Relaxed structures: R3c BaB2O4(11-20) on P42/mnm GeO2(110)

1 cell of BaB2O4(11-20) on 5 of GeO2(110), with [1-10-1] along [1-1-2]; the film is strained by +4.3% and −4.8% in the plane and +0.9% along its normal. The learned potential PET-MAD placed the film on the substrate, for up to three pairs of terminations. DFT then relaxed up to 6 Å on each side of the interface, with the rest of the substrate held and the rest of the film rigid, and the same atoms of each slab alone.

The interface (36 B, 18 Ba, 60 Ge and 192 O atoms), relaxed in r2SCAN+rVV10:
306
Lattice="-5.7505 6.2219 0 -8.6258 -6.2219 0 0 0 51.2" pbc="T T F"
O -11.504 0.003 6.857
O -8.629 0.003 6.857
O -5.753 0.003 6.857
O -2.878 0.003 6.857
O -0.003 0.003 6.857
O -10.065 -1.963 7.946
O -7.19 -1.963 7.946
O -4.315 -1.963 7.946
Ge -12.941 -0.002 7.932
Ge -10.066 -0.002 7.932
Ge -7.191 -0.002 7.932
Ge -4.315 -0.002 7.932
Ge -1.44 -0.002 7.932
O -7.19 4.259 7.946
O -4.315 4.259 7.946
O -10.064 -4.265 7.955
O -7.189 -4.265 7.955
O -10.064 1.957 7.955
O -7.189 1.957 7.955
O -4.313 1.957 7.955
Ge -8.627 -3.113 8.242
Ge -5.752 -3.113 8.242
Ge -8.627 3.109 8.242
Ge -5.752 3.109 8.242
Ge -2.877 3.109 8.242
O -11.501 -0.005 9.297
O -8.625 -0.005 9.297
O -5.75 -0.005 9.297
O -2.875 -0.005 9.297
O -5.75 6.217 9.297
O -8.626 -3.111 10.039
O -5.751 -3.111 10.039
O -8.626 3.111 10.039
O -5.751 3.111 10.039
O -2.876 3.111 10.039
O -7.189 -4.999 11.223
O -12.939 -1.225 11.227
O -10.063 -1.225 11.227
O -7.188 -1.225 11.227
O -4.313 -1.225 11.227
Ge -11.501 -0.001 11.169
Ge -8.626 -0.001 11.169
Ge -5.751 -0.001 11.169
Ge -2.876 -0.001 11.169
Ge 0 -0.001 11.169
O -10.064 1.223 11.223
O -7.189 1.223 11.223
O -4.313 1.223 11.223
O -1.438 1.223 11.223
O -7.188 4.997 11.227
Ge -10.064 -3.112 11.278
Ge -7.188 -3.112 11.278
Ge -10.064 3.11 11.278
Ge -7.188 3.11 11.278
Ge -4.313 3.11 11.278
O -8.626 -3.111 12.435
O -5.75 -3.111 12.435
O -8.626 3.111 12.435
O -5.75 3.111 12.435
O -2.875 3.111 12.435
O -11.501 0 13.126
O -8.626 0 13.126
O -5.75 0 13.126
O -2.875 0 13.126
O 0 0 13.126
O -10.063 -4.321 14.336
O -7.188 -4.321 14.336
Ge -8.626 -3.111 14.336
Ge -5.75 -3.111 14.336
O -10.063 -1.901 14.336
O -7.188 -1.901 14.336
O -4.313 -1.901 14.336
Ge -12.939 0 14.336
Ge -10.063 0 14.336
Ge -7.188 0 14.336
Ge -4.313 0 14.336
Ge -1.438 0 14.336
O -10.063 1.901 14.336
O -7.188 1.901 14.336
O -4.313 1.901 14.336
Ge -8.626 3.111 14.336
Ge -5.75 3.111 14.336
Ge -2.875 3.111 14.336
O -7.188 4.321 14.336
O -4.313 4.321 14.336
O -11.501 0 15.546
O -8.626 0 15.546
O -5.75 0 15.546
O -2.875 0 15.546
O 0 0 15.546
O -8.626 -3.111 16.237
O -5.75 -3.111 16.237
O -8.626 3.111 16.237
O -5.75 3.111 16.237
O -2.875 3.111 16.237
O -7.188 -5.012 17.447
Ge -10.063 -3.111 17.447
Ge -7.188 -3.111 17.447
Ge -4.313 -3.111 17.447
O -12.939 -1.21 17.447
O -10.063 -1.21 17.447
O -7.188 -1.21 17.447
O -4.313 -1.21 17.447
Ge -11.501 0 17.447
Ge -8.626 0 17.447
Ge -5.75 0 17.447
Ge -2.875 0 17.447
Ge 0 0 17.447
O -10.063 1.21 17.447
O -7.188 1.21 17.447
O -4.313 1.21 17.447
O -1.438 1.21 17.447
Ge -7.188 3.111 17.447
Ge -4.313 3.111 17.447
O -7.188 5.012 17.447
O -8.626 -3.111 18.657
O -5.75 -3.111 18.657
O -8.626 3.111 18.657
O -5.75 3.111 18.657
O -2.875 3.111 18.657
O -11.501 0 19.347
O -8.626 0 19.347
O -5.75 0 19.347
O -2.875 0 19.347
O 0 0 19.347
O -7.183 -1.883 20.549
Ge -10.071 -0.004 20.489
Ge -7.188 -0.003 20.516
Ge -4.304 -0.002 20.483
O -10.075 -4.322 20.57
O -7.182 -4.321 20.556
Ge -8.626 -3.113 20.604
Ge -5.752 -3.111 20.591
O -10.069 -1.889 20.553
O -4.314 -1.892 20.552
Ge -12.986 0 20.57
Ge -1.387 -0.003 20.569
O -10.06 1.887 20.567
O -7.185 1.88 20.568
O -4.31 1.887 20.574
Ge -8.62 3.111 20.594
Ge -5.749 3.115 20.623
Ge -2.877 3.113 20.589
O -7.187 4.319 20.553
O -4.309 4.317 20.558
O -11.494 -0.026 21.733
O -5.735 0.001 21.748
O -2.883 -0.02 21.727
O -8.631 -0.011 21.752
O -5.749 6.218 21.794
O -11.512 -3.08 22.503
O -8.629 -3.064 22.462
O -5.751 -3.099 22.47
O -8.612 3.134 22.465
O -5.741 3.106 22.506
Ge -2.847 -0.051 23.49
Ge -11.518 0.013 23.5
Ge -5.743 0.009 23.541
Ge -8.617 -0.009 23.554
Ge -10.061 3.09 23.725
O -7.147 -5.029 23.775
Ge -10.063 -3.129 23.762
O -7.177 -1.165 23.81
O -4.31 -1.169 23.818
O -10.065 1.154 23.77
O -7.184 1.154 23.814
O -1.501 1.162 23.807
Ge -4.318 3.148 23.838
Ge -7.19 -3.107 23.858
O -12.906 -1.135 23.929
O -10.067 -1.148 23.887
O -4.282 1.141 23.876
Ge -7.168 3.126 23.882
O -7.181 5.061 23.89
Ge -8.615 -6.156 24.152
O -8.664 -3.217 24.867
O -5.71 -3.111 24.904
O -8.662 3.069 24.877
O -5.724 3.09 24.948
O -11.48 -3.091 24.951
O -8.646 -5.891 25.915
O -8.157 -1.653 26.805
Ba -2.944 1.148 26.86
O -2.077 -1.345 27.05
B -8.3 -5.668 27.206
Ba -4.245 -2.788 27.19
Ba -10.595 -1.175 27.175
O -9.126 1.025 27.368
O -6.735 0.738 27.641
O -12.807 0.326 27.749
O -5.67 4.06 27.733
B -7.9 -2.211 27.936
O -4.598 -0.259 28.039
B -6.999 4.424 27.959
O -9.27 -5.18 28.088
B -8.04 0.923 28.106
O -6.686 -2.818 28.285
B -5.754 0.229 28.465
O -3.609 3.085 28.452
B -4.851 3.499 28.692
O -8.877 -2.184 28.998
B -12.63 0.182 29.166
O -7.43 4.321 29.314
B -9.185 -5.245 29.514
O -8.14 1.053 29.521
B -6.208 -2.827 29.592
O -11.52 -0.337 29.643
O -4.922 -3.006 29.833
O -5.964 0.213 29.862
O -7.939 -5.663 29.994
O -5.344 3.443 30.024
B -8.48 -2.164 30.325
O -1.57 1.227 30.322
B -7.133 0.711 30.427
B -6.574 4.018 30.39
O -7.162 -2.604 30.588
Ba -3.584 -0.746 30.829
Ba -11.549 -2.863 31.215
O -9.23 -1.736 31.326
Ba -10.073 1.171 31.354
O -6.924 4.278 31.637
O -7.321 0.785 31.735
O -4.448 -2.321 32.685
O -4.052 1.171 32.78
Ba -8.609 -5.836 33.112
Ba -7.148 -1.747 33.061
O -11.995 1.459 33.228
O -4.456 4.33 33.534
Ba -6.399 2.398 33.569
O -10.866 -2.464 34.003
B -4.165 -2.318 33.972
B -3.641 0.975 34.016
O -9.946 0.668 34.052
O -2.368 0.494 34.341
B -11.253 1.143 34.268
B -12.14 -2.077 34.436
O -8.697 -3.303 34.457
O -8.684 3.511 34.495
B -9.848 -2.835 34.875
O -5.134 -1.954 34.928
O -7.777 0.138 34.873
B -9.042 0.412 35.084
O -4.462 1.269 35.132
O -11.648 1.267 35.609
B -1.855 0.413 35.658
O -12.32 -1.953 35.818
O -0.591 0.138 35.868
B -8.412 3.39 35.871
O -10.118 -2.708 36.251
B -4.955 -2.077 36.31
O -7.259 2.924 36.287
O -9.554 0.493 36.4
B -4.067 1.143 36.473
O -3.679 -2.46 36.742
O -2.76 0.666 36.689
B -10.827 0.973 36.724
B -11.351 -2.319 36.773
Ba -7.832 -3.826 37.173
O -5.894 -1.895 37.215
O -4.807 1.456 37.514
Ba -7.171 0.384 37.633
Ba -5.71 4.475 37.68
O -11.236 1.167 37.962
O -11.634 -2.326 38.06
O -8.761 -5.432 39.01
O -8.365 -1.94 39.105
Ba -4.369 -2.761 39.444
Ba -2.863 1.311 39.366
O -7.789 4.665 39.382
O -8.754 1.234 39.825
Ba -10.766 -0.695 39.882
B -8.534 -5.435 40.315
O -6.543 0.554 40.289
O -5.805 3.736 40.267
B -7.978 -2.128 40.358
B -7.103 4.265 40.432
O -6.752 -2.708 40.739
B -7.8 1.024 40.714
O -4.381 -0.315 40.783
O -13.109 0.313 40.902
O -9.522 -5.007 41.22
B -5.518 0.226 41.174
O -3.653 3.244 41.152
B -4.943 3.485 41.332
O -8.792 -1.733 41.445
O -7.572 4.306 41.736
B -6.301 -2.791 42.09
O -7.953 1.213 42.08
B -12.936 0.206 42.306
O -5.042 -3.122 42.353
O -5.743 0.469 42.532
B -0.871 0.941 42.61
O -5.502 3.519 42.625
B -8.472 -1.923 42.824
O -11.765 -0.213 42.763
B -6.861 3.822 42.883
O -8.275 -5.719 43.11
O -7.216 -2.466 43.078
B -7.001 0.79 43.075
O -1.967 1.102 43.336
Ba -3.672 -0.945 43.391
Ba -11.583 -2.761 43.639
O -9.361 -1.607 43.745
Ba -9.812 1.096 43.913
O -7.485 3.751 44.02
O -7.351 0.662 44.308

The strained slab of R3c BaB2O4(11-20) alone (36 B, 18 Ba and 72 O atoms), relaxed in r2SCAN+rVV10:
126
Lattice="-5.7505 6.2219 0 -8.6258 -6.2219 0 0 0 32" pbc="T T F"
O -8.736 -5.596 7.044
O -8.898 -2.522 7.362
Ba -2.585 1.07 7.452
O -7.887 4.595 7.637
Ba -4.372 -2.766 7.723
Ba -10.821 -0.966 7.998
O -9.135 1.09 8.056
B -8.397 -5.462 8.28
O -6.825 0.451 8.268
O -5.744 3.716 8.302
B -8.27 -2.434 8.498
O -4.55 -0.229 8.602
B -6.995 4.275 8.556
O -6.912 -2.738 8.759
O -12.893 0.445 8.834
B -8.03 0.93 8.775
O -3.567 3.06 9.041
B -5.72 0.193 9.067
O -9.353 -5.036 9.271
B -4.829 3.399 9.295
O -8.978 -1.933 9.64
O -7.308 4.491 9.931
B -6.343 -2.738 10.046
O -5.048 -2.969 10.219
B -12.667 0.231 10.195
O -8.036 1.239 10.156
O -5.871 0.338 10.469
B -9.195 -5.186 10.642
O -11.531 -0.315 10.59
O -5.274 3.505 10.643
B -8.502 -1.951 10.943
B -6.495 4.097 11.017
O -7.932 -5.634 11.077
O -7.198 -2.468 11.111
B -7.047 0.809 11.06
Ba -3.53 -0.661 11.481
O -1.525 1.259 11.527
Ba -11.515 -2.745 11.94
O -9.185 -1.537 11.989
Ba -10.006 1.326 12.005
O -6.876 4.302 12.268
O -7.273 0.81 12.367
O -4.401 -2.296 13.316
O -4.004 1.195 13.411
Ba -8.561 -5.811 13.742
Ba -7.101 -1.722 13.692
O -11.947 1.483 13.859
Ba -6.352 2.422 14.2
O -4.408 4.354 14.165
O -10.819 -2.439 14.634
B -4.117 -2.293 14.603
B -3.593 0.999 14.647
O -9.899 0.693 14.683
B -11.206 1.168 14.899
O -2.321 0.519 14.972
O -8.649 -3.278 15.088
B -12.093 -2.052 15.067
O -8.637 3.536 15.126
B -9.8 -2.81 15.505
O -7.729 0.163 15.504
O -5.087 -1.929 15.559
B -8.994 0.437 15.714
O -4.414 1.294 15.763
O -11.601 1.292 16.24
B -1.808 0.438 16.289
O -12.272 -1.929 16.449
O -0.543 0.163 16.499
B -8.364 3.415 16.502
O -10.07 -2.684 16.882
B -4.907 -2.052 16.941
O -7.212 2.949 16.918
O -9.507 0.518 17.031
B -4.019 1.168 17.104
O -2.713 0.691 17.32
O -3.631 -2.435 17.373
B -11.303 -2.294 17.404
B -10.78 0.998 17.355
Ba -7.785 -3.801 17.804
O -5.846 -1.87 17.846
O -4.759 1.481 18.145
Ba -7.124 0.409 18.264
Ba -5.662 4.5 18.311
O -11.189 1.191 18.593
O -11.586 -2.301 18.691
O -8.714 -5.407 19.641
O -8.317 -1.916 19.736
Ba -2.815 1.335 19.997
O -7.741 4.689 20.013
Ba -4.322 -2.736 20.075
Ba -10.718 -0.67 20.513
O -8.707 1.259 20.456
B -8.486 -5.41 20.946
O -6.495 0.578 20.92
O -5.757 3.76 20.898
B -7.93 -2.103 20.989
B -7.056 4.29 21.063
B -7.753 1.049 21.345
O -6.704 -2.684 21.37
O -4.333 -0.291 21.414
O -13.061 0.338 21.533
B -5.47 0.251 21.805
O -3.606 3.269 21.783
O -9.474 -4.982 21.851
B -4.895 3.51 21.963
O -8.745 -1.709 22.076
O -7.524 4.33 22.367
B -6.254 -2.767 22.721
O -7.905 1.237 22.711
B -12.889 0.23 22.937
O -4.995 -3.098 22.984
B -9.45 -5.257 23.241
O -5.695 0.494 23.163
O -5.455 3.544 23.256
O -11.718 -0.188 23.394
B -8.425 -1.899 23.454
B -6.813 3.847 23.514
O -8.227 -5.694 23.741
O -7.169 -2.442 23.709
B -6.954 0.814 23.706
Ba -3.625 -0.92 24.022
O -1.919 1.126 23.966
Ba -11.535 -2.736 24.27
O -9.313 -1.582 24.375
Ba -9.764 1.121 24.544
O -7.438 3.775 24.651
O -7.304 0.687 24.939
